Relaxed structures: I41/a SrZnF4(101) on I-42d CuInS2(101)

1 cell of SrZnF4(101) on 1 of CuInS2(101), with [010] along [010]; the film is strained by +1.3% and −2.9% in the plane and +0.8% along its normal. The learned potential PET-MAD placed the film on the substrate, for up to three pairs of terminations. DFT then relaxed up to 6 Å on each side of the interface, with the rest of the substrate held and the rest of the film rigid, and the same atoms of each slab alone.

The interface (10 Cu, 32 F, 10 In, 20 S, 8 Sr and 8 Zn atoms), relaxed in r2SCAN+rVV10:
88
Lattice="5.4971 0 0 2.7485 6.1944 0 0 0 57.6" pbc="T T F"
S 1.465 2.058 7.003
Cu 5.491 0.662 7.639
Cu 5.807 3.42 8.29
S 6.739 5.568 8.47
In 2.645 1.441 9.05
S 4.224 3.237 9.834
In 2.75 5.154 10.419
S 1.394 0.859 11.158
Cu 5.51 2.629 11.641
S 6.712 4.486 12.252
Cu 2.748 0.145 12.868
S 4.123 1.927 13.341
In 2.748 3.852 14.1
S 4.282 5.705 14.715
In 5.497 1.364 15.331
S 6.871 3.289 16.09
Cu 5.497 5.071 16.563
S 3.963 0.73 17.179
Cu 2.748 2.584 17.794
S 4.123 4.367 18.267
In 5.497 0.097 19.026
S 1.534 1.95 19.642
In 5.497 3.803 20.258
S 6.871 5.728 21.016
Cu 2.748 1.316 21.489
S 3.963 3.17 22.105
Cu 2.748 5.023 22.721
S 1.374 0.611 23.194
In 5.497 2.536 23.952
S 7.031 4.389 24.568
In 2.748 0.048 25.184
S 4.14 1.954 25.951
Cu 2.765 3.737 26.419
S 3.966 5.611 27.019
Cu 5.444 1.225 27.709
S 1.4 2.975 28.125
In 5.643 5.005 28.746
S 4.263 0.679 29.599
In 2.591 2.515 30.262
S 4.213 4.347 30.604
F 7.083 4.086 31.587
Zn 2.742 5.817 31.669
F 1.567 1.455 31.794
F 4.451 0.96 32.638
Sr 5.387 3.186 33.106
F 3.752 5.283 33.373
Sr 2.663 0.657 34.276
F 6.615 4.765 34.375
F 3.495 2.896 34.594
F 6.301 2.016 34.987
Zn 2.729 4.488 35.395
F 4.117 5.657 36.013
F 4.177 0.485 36.244
Zn 5.62 1.651 36.759
F 1.989 3.949 37.126
F 4.72 3.172 37.498
Sr 5.658 5.393 37.92
F 1.539 1.245 37.956
F 4.289 0.822 39.133
Sr 2.918 2.869 39.169
F 3.856 5.09 39.592
F 6.587 4.313 39.964
Zn 5.639 0.344 40.415
F 1.54 1.606 40.813
F 4.288 2.701 41.226
Zn 5.686 3.963 41.625
F 7.487 6.189 42.077
F 4.72 5.412 42.449
Sr 2.909 1.438 42.871
F 7.036 3.485 42.907
F 4.289 3.062 44.084
Sr 2.918 5.109 44.12
F 1.108 1.135 44.543
F 3.839 0.359 44.915
Zn 5.639 2.584 45.365
F 7.049 3.837 45.731
F 4.336 4.933 46.127
Zn 2.85 0.139 46.548
F 4.661 2.154 46.99
F 1.864 1.574 47.305
Sr 2.958 3.735 47.785
F 6.861 5.656 47.881
F 4.241 5.625 48.843
Sr 5.487 1.233 49.142
F 6.912 3.224 49.525
F 4.372 3.257 49.78
Zn 5.721 4.742 49.752
F 6.707 6.122 50.544

The strained slab of I41/a SrZnF4(101) alone (32 F, 8 Sr and 8 Zn atoms), relaxed in r2SCAN+rVV10:
48
Lattice="5.4971 0 0 2.7485 6.1944 0 0 0 33.6" pbc="T T F"
F 7.404 4.353 7.292
F 1.485 1.011 8.06
Zn 2.893 5.728 8.089
F 4.443 1.044 8.298
Sr 5.867 3.039 8.679
F 4.379 4.843 8.977
F 7.253 4.811 9.934
Sr 2.904 0.534 10.044
F 3.997 2.7 10.516
F 1.202 2.126 10.831
Zn 3.004 4.13 11.284
F 4.255 5.547 11.691
F 4.304 0.433 12.083
Zn 5.701 1.693 12.445
F 2.008 3.924 12.909
F 4.739 3.147 13.281
F 1.558 1.22 13.739
Sr 5.676 5.368 13.703
F 4.308 0.797 14.916
Sr 2.937 2.845 14.952
F 3.875 5.065 15.375
F 6.606 4.288 15.747
Zn 0.16 0.319 16.198
F 1.559 1.581 16.596
F 4.306 2.676 17.009
Zn 5.704 3.938 17.408
F 7.505 6.164 17.86
F 4.739 5.387 18.232
Sr 2.928 1.414 18.654
F 1.558 3.461 18.69
F 4.308 3.037 19.867
Sr 2.937 5.085 19.902
F 1.127 1.111 20.326
F 3.857 0.334 20.698
Zn 5.658 2.559 21.149
F 7.068 3.812 21.514
F 4.354 4.908 21.91
Zn 2.869 0.114 22.331
F 4.68 2.13 22.773
F 1.883 1.549 23.088
Sr 2.977 3.711 23.568
F 6.879 5.631 23.664
F 4.259 5.6 24.626
Sr 5.506 1.209 24.925
F 1.433 3.199 25.308
Zn 5.74 4.717 25.535
F 4.391 3.233 25.563
F 6.726 6.098 26.327

The interface (10 Cu, 32 F, 10 In, 20 S, 8 Sr and 8 Zn atoms), relaxed in r2SCAN+rVV10:
88
Lattice="5.4971 0 0 2.7485 6.1944 0 0 0 57.6" pbc="T T F"
S 6.85 5.666 6.918
S 4.359 3.288 8.118
In 3.139 1.217 8.202
In 2.766 5.019 8.783
S 1.265 0.827 9.7
Cu 5.394 2.672 10.058
S 6.734 4.461 10.702
Cu 2.767 0.115 11.304
S 4.109 1.922 11.814
In 2.748 3.852 12.562
S 4.282 5.705 13.178
In 5.497 1.364 13.793
S 6.871 3.289 14.552
Cu 5.497 5.071 15.025
S 3.963 0.73 15.641
Cu 2.748 2.584 16.257
S 4.123 4.367 16.729
In 5.497 0.097 17.488
S 1.534 1.95 18.104
In 5.497 3.803 18.72
S 6.871 5.728 19.479
Cu 2.748 1.316 19.951
S 3.963 3.17 20.567
Cu 2.748 5.023 21.183
S 1.374 0.611 21.656
In 5.497 2.536 22.414
S 7.031 4.389 23.03
In 2.748 0.048 23.646
S 4.123 1.972 24.405
Cu 2.748 3.755 24.878
S 3.963 5.609 25.493
Cu 5.531 1.287 26.074
S 6.863 3.081 26.587
In 5.47 4.981 27.374
S 4.263 0.655 27.887
In 2.749 2.493 28.567
S 4.074 4.452 29.4
Cu 0.126 0.146 29.559
S 1.333 1.816 30.423
Cu 5.518 3.569 30.735
F 4.269 0.117 31.41
Zn 2.772 1.101 32.081
F 5.923 4.069 32.623
F 3.497 2.756 32.779
Sr 2.617 4.958 33.162
F 1.303 0.737 33.31
F 3.894 0.431 34.224
Sr 5.345 2.493 34.397
F 4.31 4.655 34.958
F 7.139 3.949 35.191
Zn 5.343 6.15 35.594
F 1.211 1.23 36.038
F 3.902 2.233 36.393
Zn 2.557 3.544 36.832
F 6.227 5.783 37.268
F 3.496 5.006 37.64
Sr 5.308 1.032 38.063
F 6.678 3.079 38.098
F 3.928 2.656 39.275
Sr 5.298 4.703 39.311
F 1.612 0.729 39.734
F 7.127 6.147 40.106
Zn 2.578 2.178 40.557
F 6.677 3.44 40.956
F 3.929 4.535 41.368
Zn 8.028 5.797 41.767
F 3.479 1.829 42.219
F 0.748 1.051 42.591
Sr 5.308 3.272 43.014
F 6.678 5.319 43.049
F 3.928 4.896 44.226
Sr 2.55 0.749 44.262
F 1.612 2.969 44.685
F 4.378 2.193 45.057
Zn 2.578 4.418 45.508
F 6.665 5.671 45.873
F 1.133 0.572 46.27
Zn 5.367 1.973 46.691
F 3.556 3.988 47.132
F 6.353 3.408 47.447
Sr 5.258 5.569 47.927
F 4.105 1.296 48.023
F 1.228 1.264 48.985
Sr 2.73 3.067 49.284
F 6.802 5.058 49.667
Zn 5.244 0.382 49.894
F 3.845 5.091 49.922
F 4.258 1.762 50.686
